Relaxed surfaces of Mo4SiTa (P42/mmc)

Miller indices refer to the conventional cell with roughly a = 5.0 Å, c = 14.9 Å. A slab's termination, or an adsorbate's site, needn't be the most stable one. Unless it was free, the lattice is the bulk crystal's, which may come from another functional.

A (001) slab (32 Mo, 8 Si and 8 Ta atoms), relaxed in r2SCAN:
48
Lattice="7.0216 0 0 0 7.0216 0 0 0 29.9282" pbc="T T F"
Mo 0 0 7.64
Si 5.294 1.728 8.72
Si 1.728 5.294 8.72
Mo 2.656 0.824 8.865
Mo 0.824 2.656 8.865
Mo 6.198 4.366 8.865
Mo 4.366 6.198 8.865
Ta 3.511 3.511 9.549
Ta 0 0 9.991
Mo 1.782 1.782 11.2
Mo 5.24 5.24 11.2
Mo 4.407 0.879 11.28
Mo 6.142 2.615 11.28
Mo 0.879 4.407 11.28
Mo 2.615 6.142 11.28
Ta 3.511 3.511 12.377
Ta 0 0 12.571
Mo 2.641 0.874 13.735
Mo 0.874 2.641 13.735
Mo 6.148 4.38 13.735
Mo 4.38 6.148 13.735
Si 5.262 1.76 13.754
Si 1.76 5.262 13.754
Mo 3.511 3.511 14.913
Mo 0 0 15.015
Mo 4.385 0.869 16.194
Si 1.751 1.751 16.174
Mo 6.152 2.637 16.194
Mo 0.869 4.385 16.194
Si 5.271 5.271 16.174
Mo 2.637 6.152 16.194
Ta 3.511 3.511 17.358
Ta 0 0 17.551
Mo 2.632 0.896 18.648
Mo 0.896 2.632 18.648
Mo 6.126 4.39 18.648
Mo 4.39 6.126 18.648
Mo 5.292 1.729 18.728
Mo 1.729 5.292 18.728
Ta 3.511 3.511 19.937
Ta 0 0 20.379
Mo 4.335 0.855 21.064
Mo 6.167 2.687 21.064
Mo 0.855 4.335 21.064
Mo 2.687 6.167 21.064
Si 1.783 1.783 21.209
Si 5.239 5.239 21.209
Mo 3.511 3.511 22.289

A (001) slab (16 Mo, 4 Si and 4 Ta atoms), relaxed in r2SCAN with the first 8 atoms held:
24
Lattice="4.965 0 0 0 4.965 0 0 0 28.6957" pbc="T T F"
Ta 0 0 12.51
Si 2.483 0 13.732
Mo 1.258 2.483 13.73
Mo 3.707 2.483 13.73
Mo 0 0 14.964
Mo 2.483 1.258 16.199
Si 0 2.483 16.197
Mo 2.483 3.707 16.199
Mo 0 0 7.595
Si 2.483 0 8.604
Mo 1.265 2.483 8.759
Mo 3.7 2.483 8.759
Ta 0 0 9.929
Mo 2.483 1.237 11.216
Mo 0 2.483 11.194
Mo 2.483 3.728 11.216
Ta 0 0 17.492
Mo 1.224 2.483 18.628
Mo 3.741 2.483 18.628
Mo 2.483 0 18.734
Ta 0 0 20.282
Mo 2.483 1.311 21.016
Mo 2.483 3.654 21.016
Si 0 2.483 21.116

A (100) slab (48 Mo, 12 Si and 12 Ta atoms), relaxed in r2SCAN with the first 24 atoms held:
72
Lattice="4.965 0 0 0 15.0282 0 0 0 28.571" pbc="T T F"
Mo 1.227 0 12.415
Mo 3.738 0 12.415
Si 0 2.525 12.415
Mo 1.258 4.992 12.415
Mo 3.707 4.992 12.415
Mo 0 7.514 12.415
Mo 1.258 10.037 12.415
Mo 3.707 10.037 12.415
Si 0 12.504 12.415
Mo 2.483 2.523 13.639
Mo 2.483 12.506 13.639
Mo 2.483 7.514 13.671
Mo 2.483 0 14.898
Ta 0 1.303 14.898
Mo 0 3.757 14.898
Si 2.483 4.99 14.898
Ta 0 6.211 14.898
Ta 0 8.817 14.898
Si 2.483 10.039 14.898
Mo 0 11.271 14.898
Ta 0 13.726 14.898
Mo 2.483 7.514 16.125
Mo 2.483 2.523 16.156
Mo 2.483 12.506 16.156
Mo 0 7.514 7.418
Mo 1.203 0 7.632
Mo 3.762 0 7.632
Si 0 2.559 7.56
Si 0 12.469 7.56
Mo 1.245 4.969 7.694
Mo 3.72 4.969 7.694
Mo 1.245 10.06 7.694
Mo 3.72 10.06 7.694
Mo 2.483 2.569 8.498
Mo 2.483 7.514 8.518
Mo 2.483 12.459 8.498
Mo 2.483 0 9.919
Ta 0 6.222 9.934
Ta 0 8.806 9.934
Ta 0 1.301 9.965
Mo 0 3.746 10.038
Si 2.483 5.01 9.985
Si 2.483 10.018 9.985
Mo 0 11.282 10.038
Ta 0 13.727 9.965
Mo 2.483 2.525 11.109
Mo 2.483 7.514 11.118
Mo 2.483 12.503 11.109
Mo 1.233 0 17.427
Mo 3.732 0 17.427
Si 0 2.501 17.366
Mo 1.262 4.981 17.384
Mo 3.703 4.981 17.384
Mo 0 7.514 17.435
Mo 1.262 10.047 17.384
Mo 3.703 10.047 17.384
Si 0 12.528 17.366
Mo 2.483 2.489 18.633
Mo 2.483 7.514 18.624
Mo 2.483 12.539 18.633
Mo 0 3.748 19.696
Mo 0 11.28 19.696
Ta 0 1.313 19.842
Ta 0 13.715 19.842
Si 2.483 4.948 19.908
Ta 0 6.197 19.864
Ta 0 8.831 19.864
Si 2.483 10.081 19.908
Mo 2.483 0 20.109
Mo 2.483 7.514 20.879
Mo 2.483 2.453 20.965
Mo 2.483 12.575 20.965

A (101) slab (48 Mo, 12 Si and 12 Ta atoms), relaxed in r2SCAN with the first 28 atoms held:
72
Lattice="4.965 0 0 0 15.8271 0 0 0 28.6722" pbc="T T F"
Mo 2.483 0.443 11.793
Ta 0 4.34 11.756
Mo 1.227 13.491 12.164
Mo 3.738 13.491 12.164
Mo 2.483 10.712 12.535
Ta 0 6.814 12.573
Si 0 0.061 12.956
Si 2.483 7.974 12.956
Mo 2.483 5.192 13.329
Mo 0 9.145 13.343
Mo 1.258 2.403 13.73
Mo 3.707 2.403 13.73
Ta 0 11.475 14.113
Mo 2.483 15.502 14.118
Mo 0 4.798 14.522
Mo 2.483 12.712 14.522
Mo 2.483 9.922 14.925
Ta 0 13.949 14.93
Mo 1.258 7.194 15.313
Mo 3.707 7.194 15.313
Mo 0 0.452 15.7
Mo 2.483 4.405 15.714
Si 2.483 1.623 16.087
Si 0 9.536 16.087
Ta 0 2.783 16.47
Mo 2.483 14.712 16.508
Mo 1.227 11.933 16.879
Mo 3.738 11.933 16.879
Mo 1.232 15.225 7.701
Mo 3.733 15.225 7.701
Ta 0 8.232 8.031
Mo 2.483 12.233 7.956
Si 2.483 9.52 8.237
Si 0 1.669 8.4
Mo 2.483 6.886 8.626
Mo 0 10.545 8.749
Mo 1.253 3.924 9.191
Mo 3.712 3.924 9.191
Ta 0 12.992 9.224
Mo 2.483 1.381 9.35
Mo 0 6.316 9.682
Mo 2.483 14.279 9.776
Mo 2.483 11.456 10.192
Ta 0 15.457 10.262
Mo 1.251 8.751 10.637
Mo 3.714 8.751 10.637
Mo 2.483 6.049 10.954
Mo 0 1.962 11.082
Si 2.483 3.191 11.426
Si 0 11.117 11.364
Ta 0 5.23 17.277
Mo 2.483 9.161 17.351
Si 2.483 6.391 17.602
Si 0 14.326 17.64
Mo 0 7.634 17.932
Mo 2.483 3.533 18.077
Mo 1.251 0.842 18.4
Mo 3.714 0.842 18.4
Mo 2.483 13.946 18.83
Ta 0 9.924 18.889
Mo 0 3.266 19.378
Mo 2.483 11.111 19.452
Ta 0 12.457 19.611
Mo 2.483 8.226 19.674
Mo 1.262 5.629 19.827
Mo 3.703 5.629 19.827
Mo 0 14.825 20.255
Mo 2.483 2.688 20.408
Si 0 7.807 20.494
Si 2.483 0.072 20.765
Ta 0 1.319 21.006
Mo 2.483 13.2 21.032

A (116) slab (96 Mo, 24 Si and 24 Ta atoms), relaxed in r2SCAN:
144
Lattice="7.0216 0 0 0 25.8761 0 0 0 26.1575" pbc="T T F"
Mo 6.343 3.883 7.799
Ta 3.496 5.098 7.846
Mo 4.244 8.228 7.774
Mo 6.313 12.428 7.789
Mo 4.19 16.821 7.799
Ta 0.014 18.036 7.846
Mo 6.288 21.166 7.774
Mo 4.219 25.366 7.789
Mo 1.794 7.269 7.876
Mo 1.717 20.207 7.876
Mo 6.951 0.579 8.038
Ta 0.025 9.354 8.034
Mo 3.582 13.517 8.038
Ta 3.485 22.293 8.034
Si 1.885 2.98 8.101
Si 1.835 11.571 8.121
Si 1.626 15.918 8.101
Si 1.676 24.509 8.121
Mo 4.482 2.317 8.515
Mo 6.05 15.255 8.515
Mo 6.074 6.776 8.599
Mo 4.572 11.009 8.586
Mo 4.459 19.714 8.599
Mo 5.961 23.947 8.586
Mo 2.703 0.815 9.469
Mo 0.917 5.281 9.475
Mo 2.71 9.502 9.518
Mo 0.808 13.753 9.469
Mo 2.594 18.219 9.475
Mo 0.801 22.44 9.518
Ta 0.05 2.207 9.89
Mo 5.268 4.474 9.941
Ta 3.461 15.145 9.89
Mo 5.264 17.412 9.941
Ta 3.526 6.661 10.036
Mo 0.066 10.851 10.035
Ta 7.007 19.599 10.036
Mo 3.445 23.789 10.035
Si 5.295 0.141 10.08
Si 5.312 8.803 10.127
Si 5.238 13.079 10.08
Si 5.221 21.741 10.127
Mo 2.62 3.787 10.559
Mo 0.928 8.05 10.569
Mo 2.606 12.323 10.573
Mo 0.891 16.725 10.559
Mo 2.583 20.988 10.569
Mo 0.905 25.261 10.573
Mo 4.407 2.312 11.522
Mo 4.398 10.92 11.54
Mo 6.125 15.25 11.522
Mo 6.135 23.859 11.54
Mo 6.174 6.654 11.571
Mo 4.359 19.592 11.571
Mo 1.775 1.571 12.023
Ta 0.016 3.75 12.033
Ta 0.012 12.305 12.035
Mo 1.736 14.509 12.023
Ta 3.494 16.688 12.033
Ta 3.499 25.243 12.035
Si 1.778 5.917 12.068
Mo 3.532 8.051 12.111
Si 1.789 10.164 12.073
Si 1.733 18.855 12.068
Mo 7.001 20.989 12.111
Si 1.721 23.102 12.073
Mo 6.16 0.898 12.566
Mo 4.399 5.201 12.558
Mo 6.18 9.475 12.588
Mo 4.373 13.836 12.566
Mo 6.133 18.139 12.558
Mo 4.353 22.413 12.588
Mo 2.669 3.771 13.57
Mo 0.889 8.045 13.6
Mo 2.649 12.348 13.592
Mo 0.842 16.709 13.57
Mo 2.622 20.983 13.6
Mo 0.862 25.286 13.592
Mo 0.021 5.195 14.047
Mo 3.49 18.133 14.047
Ta 3.522 0.941 14.123
Si 5.3 3.082 14.085
Si 5.288 7.329 14.089
Ta 3.527 9.496 14.125
Mo 5.286 11.675 14.134
Ta 7.01 13.879 14.123
Si 5.232 16.02 14.085
Si 5.244 20.267 14.089
Ta 7.005 22.434 14.125
Mo 5.246 24.613 14.134
Mo 0.887 2.325 14.617
Mo 2.663 6.592 14.586
Mo 0.897 10.934 14.636
Mo 2.624 15.264 14.617
Mo 0.848 19.53 14.586
Mo 2.614 23.872 14.636
Mo 6.117 0.923 15.585
Mo 4.439 5.196 15.589
Mo 6.131 9.459 15.599
Mo 4.416 13.861 15.585
Mo 6.094 18.134 15.589
Mo 4.402 22.397 15.599
Si 1.801 4.443 16.031
Si 1.71 17.381 16.031
Si 1.727 0.167 16.078
Mo 3.577 2.395 16.122
Ta 0.015 6.585 16.121
Si 1.784 13.105 16.078
Mo 6.955 15.333 16.122
Ta 3.496 19.523 16.121
Mo 1.757 8.772 16.216
Mo 1.753 21.71 16.216
Ta 3.561 11.039 16.267
Ta 6.972 23.977 16.267
Mo 6.221 3.744 16.639
Mo 4.311 16.682 16.639
Mo 4.428 7.965 16.682
Mo 6.214 12.431 16.688
Mo 6.105 20.903 16.682
Mo 4.318 25.369 16.688
Mo 1.061 2.237 17.571
Mo 2.563 6.47 17.558
Mo 0.971 10.929 17.643
Mo 2.45 15.175 17.571
Mo 0.948 19.408 17.558
Mo 2.539 23.867 17.643
Si 5.346 1.675 18.037
Si 5.187 14.613 18.037
Ta 3.536 3.891 18.123
Si 5.396 10.266 18.056
Mo 3.44 12.667 18.12
Ta 6.996 16.83 18.123
Si 5.137 23.204 18.056
Mo 0.071 25.605 18.12
Mo 5.305 5.977 18.281
Ta 7.007 8.148 18.311
Mo 5.228 18.915 18.281
Ta 3.525 21.086 18.311
Mo 2.803 0.818 18.368
Mo 0.734 5.018 18.383
Mo 2.832 9.363 18.359
Mo 0.708 13.756 18.368
Mo 2.777 17.956 18.383
Mo 0.679 22.301 18.359

A (203) slab (80 Mo, 20 Si and 20 Ta atoms), relaxed in r2SCAN with the first 33 atoms held:
120
Lattice="4.965 0 0 0 33.5448 0 0 0 26.013" pbc="T T F"
Ta 0 3.361 11.32
Mo 0 25.769 11.343
Ta 0 14.633 11.365
Si 0 10.101 11.89
Mo 0 21.3 11.899
Si 0 32.5 11.908
Ta 0 27.968 12.432
Ta 0 5.695 12.477
Mo 0 16.832 12.455
Mo 1.258 1.166 13.003
Mo 3.707 1.166 13.003
Mo 2.483 3.983 12.998
Si 2.483 6.79 13.02
Mo 2.483 9.559 12.988
Mo 1.227 12.363 13.011
Mo 3.738 12.363 13.011
Mo 2.483 15.167 13.034
Si 2.483 17.936 13.002
Mo 2.483 20.743 13.024
Mo 1.258 23.561 13.019
Mo 3.707 23.561 13.019
Mo 2.483 26.316 13.018
Mo 2.483 29.135 13.011
Mo 2.483 31.954 13.003
Ta 0 19.031 13.545
Mo 0 7.894 13.567
Ta 0 30.303 13.589
Mo 0 3.426 14.123
Si 0 14.625 14.132
Si 0 25.771 14.114
Ta 0 10.094 14.657
Ta 0 21.365 14.701
Mo 0 32.502 14.679
Mo 0 23.68 7.592
Si 0 1.203 7.776
Ta 0 29.898 7.974
Ta 0 7.762 8.184
Mo 0 18.805 8.263
Mo 2.483 31.24 8.331
Mo 2.483 0.716 8.561
Mo 2.483 6.338 8.582
Si 2.483 9.008 8.579
Mo 2.483 17.469 8.645
Si 2.483 20.1 8.616
Mo 2.483 23.236 8.58
Mo 1.258 3.293 8.733
Mo 3.707 3.293 8.733
Mo 2.483 11.818 8.689
Mo 1.25 14.754 8.738
Mo 3.715 14.754 8.738
Mo 2.483 28.742 8.689
Mo 1.24 25.824 8.767
Mo 3.725 25.824 8.767
Ta 0 21.176 9.051
Ta 0 32.389 9.063
Mo 0 9.944 9.222
Mo 0 5.599 9.529
Si 0 28.029 9.745
Si 0 16.852 9.755
Ta 0 12.312 10.036
Ta 0 23.523 10.22
Mo 0 1.069 10.331
Mo 2.483 13.479 10.747
Mo 2.483 21.871 10.704
Mo 2.483 33.053 10.724
Si 2.483 2.264 10.839
Mo 2.483 5.158 10.779
Mo 1.249 7.876 10.831
Mo 3.716 7.876 10.831
Mo 2.483 10.622 10.774
Mo 2.483 16.379 10.822
Mo 1.255 19.043 10.839
Mo 3.71 19.043 10.839
Si 2.483 24.678 10.849
Mo 2.483 27.472 10.805
Mo 1.231 30.296 10.769
Mo 3.734 30.296 10.769
Si 2.483 0.057 15.186
Mo 1.259 5.67 15.196
Mo 3.706 5.67 15.196
Mo 2.483 8.349 15.192
Mo 2.483 14.105 15.248
Mo 1.249 16.854 15.187
Mo 3.716 16.854 15.187
Si 2.483 22.458 15.18
Mo 1.228 27.98 15.249
Mo 3.737 27.98 15.249
Mo 2.483 30.805 15.211
Mo 2.483 2.846 15.262
Mo 2.483 11.25 15.281
Mo 2.483 19.565 15.25
Mo 2.483 25.225 15.303
Mo 0 23.659 15.687
Ta 0 1.163 15.93
Ta 0 12.413 15.989
Si 0 7.869 16.268
Si 0 30.271 16.287
Mo 0 19.129 16.492
Mo 0 14.782 16.799
Ta 0 3.582 16.928
Ta 0 25.883 16.959
Mo 1.242 32.447 17.226
Mo 3.723 32.447 17.226
Mo 2.483 1.632 17.31
Mo 1.251 9.963 17.281
Mo 3.714 9.963 17.281
Mo 2.483 12.906 17.333
Mo 1.26 21.433 17.287
Mo 3.705 21.433 17.287
Mo 2.483 29.528 17.325
Mo 2.483 7.233 17.354
Si 2.483 15.72 17.441
Mo 2.483 18.388 17.444
Si 2.483 4.561 17.474
Mo 2.483 24.013 17.458
Mo 0 5.89 17.746
Mo 2.483 27.045 17.681
Ta 0 16.964 17.834
Ta 0 28.38 18.042
Si 0 23.523 18.242

A (213) slab (96 Mo, 24 Si and 24 Ta atoms), relaxed in r2SCAN:
144
Lattice="11.1021 0 0 -2.2204 16.4384 0 0 0 26.1055" pbc="T T F"
Ta 8.987 11.16 7.629
Ta 4.425 16.405 7.644
Mo 0.121 0.858 7.692
Mo 2.363 11.893 7.746
Mo 4.369 1.315 7.81
Mo 2.294 5.596 7.783
Mo 6.881 6.58 7.766
Mo 3.417 9.337 7.904
Mo 1.654 15.005 8.041
Mo 4.964 3.935 8.123
Si 7.764 4.019 8.07
Mo 10.486 4.088 8.097
Si -0.053 6.812 8.131
Mo 0.668 9.393 8.052
Mo 6.012 9.472 8.083
Si 6.642 12.392 8.095
Si -1.08 14.915 8.095
Mo 7.141 15.069 8.054
Ta 2.245 3.152 8.419
Mo 8.98 1.46 8.504
Ta 8.842 8.505 8.459
Mo 0.221 12.559 8.519
Mo 4.639 6.958 8.585
Mo 4.423 14.08 8.561
Ta 2.261 0.648 9.418
Ta 4.418 11.691 9.404
Mo 6.698 1.957 9.466
Mo 8.86 6.21 9.543
Mo 8.9 12.988 9.505
Mo 2.282 7.459 9.569
Mo -0.017 2.251 9.877
Mo -1.081 10.397 9.878
Mo 6.096 4.949 10.003
Mo 0.516 5.013 10.047
Mo 1.699 10.411 10.037
Mo 7.171 10.454 9.973
Si 2.24 13.214 10.034
Mo 8.306 15.838 10.012
Mo 2.741 15.927 10.001
Si 5.556 15.915 10.035
Si 3.345 4.969 10.056
Si 6.681 7.732 10.079
Mo 4.449 2.411 10.498
Ta 4.417 9.315 10.517
Ta 8.852 3.927 10.555
Mo 0.059 7.897 10.597
Mo 6.686 13.428 10.565
Mo 0.005 14.857 10.58
Ta 8.892 1.52 11.503
Mo 2.226 2.922 11.482
Mo 8.88 8.391 11.548
Ta -0.009 12.539 11.457
Mo 4.427 13.906 11.511
Mo 4.472 7.041 11.554
Mo 0.557 0.42 12.032
Si 3.324 0.405 12.023
Mo 6.103 0.364 12.032
Mo 6.642 3.118 12.03
Mo 5.562 11.365 12.033
Mo 8.351 11.35 12.032
Si 8.883 14.104 12.041
Mo 1.67 5.909 12.073
Mo 7.213 5.912 12.085
Si 9.99 5.906 12.06
Si 2.236 8.613 12.064
Mo 2.789 11.376 12.052
Mo -0.002 3.392 12.518
Ta 4.457 4.784 12.55
Ta 0.012 10.185 12.543
Mo 2.225 14.356 12.527
Mo 6.675 15.703 12.529
Mo 6.683 8.839 12.553
Ta 4.425 2.414 13.556
Mo 8.884 3.806 13.587
Mo -0.014 7.934 13.577
Mo 4.436 9.28 13.579
Ta 6.649 13.452 13.562
Mo -0.022 14.797 13.552
Mo 1.668 1.286 14.021
Mo 7.212 1.29 14.033
Si 9.994 1.292 14.046
Si 4.425 15.024 14.042
Mo 2.24 4.08 14.076
Mo 2.779 6.834 14.074
Si 5.557 6.793 14.082
Mo 8.325 6.778 14.073
Si 8.88 9.533 14.065
Mo 1.099 12.271 14.073
Mo 3.873 12.26 14.054
Mo 9.412 12.286 14.073
Mo 4.41 0.157 14.551
Mo 6.656 4.276 14.623
Ta -0.01 5.678 14.602
Mo 2.235 9.73 14.594
Ta 6.671 11.097 14.649
Mo 8.883 15.246 14.557
Mo 6.656 8.78 15.526
Mo -0.025 10.208 15.541
Mo 6.603 15.74 15.508
Ta 0.03 3.271 15.55
Mo 4.433 4.787 15.608
Ta 2.244 14.322 15.589
Si 5.536 2.229 16.049
Si -0.02 15.905 16.027
Mo 2.786 2.25 16.102
Mo 8.365 2.185 16.058
Si 1.105 7.721 16.07
Mo 3.92 7.709 16.105
Mo 9.457 7.799 16.093
Si 4.421 10.423 16.072
Mo -0.51 13.182 16.132
Mo 4.962 13.226 16.068
Mo 8.899 4.948 16.229
Mo 7.742 13.24 16.227
Mo 4.379 16.178 16.536
Mo 0.021 0.988 16.562
Mo 2.183 5.242 16.639
Mo 8.864 10.649 16.6
Ta 6.62 6.55 16.688
Ta 2.243 11.945 16.701
Mo 4.242 0.24 17.52
Mo 2.238 9.556 17.545
Mo -0.098 5.738 17.602
Mo 6.44 11.078 17.586
Ta 8.922 15.132 17.647
Ta 6.637 4.046 17.687
Si 8.935 0.387 17.975
Mo 9.498 3.11 18.009
Si 1.118 3.179 18.035
Mo 3.918 3.263 17.982
Si 7.741 8.722 18.01
Si 0.019 11.245 18.01
Mo 0.65 14.165 18.023
Mo -0.48 8.568 18.052
Mo 5.007 8.632 18.064
Mo 5.993 14.243 18.054
Mo 3.244 14.3 18.202
Mo 2 0.619 18.339
Mo 6.588 1.602 18.322
Mo 4.513 5.883 18.296
Mo 8.76 6.34 18.413
Mo 4.299 11.743 18.36
Ta 2.236 7.232 18.462
Ta 8.777 12.476 18.477
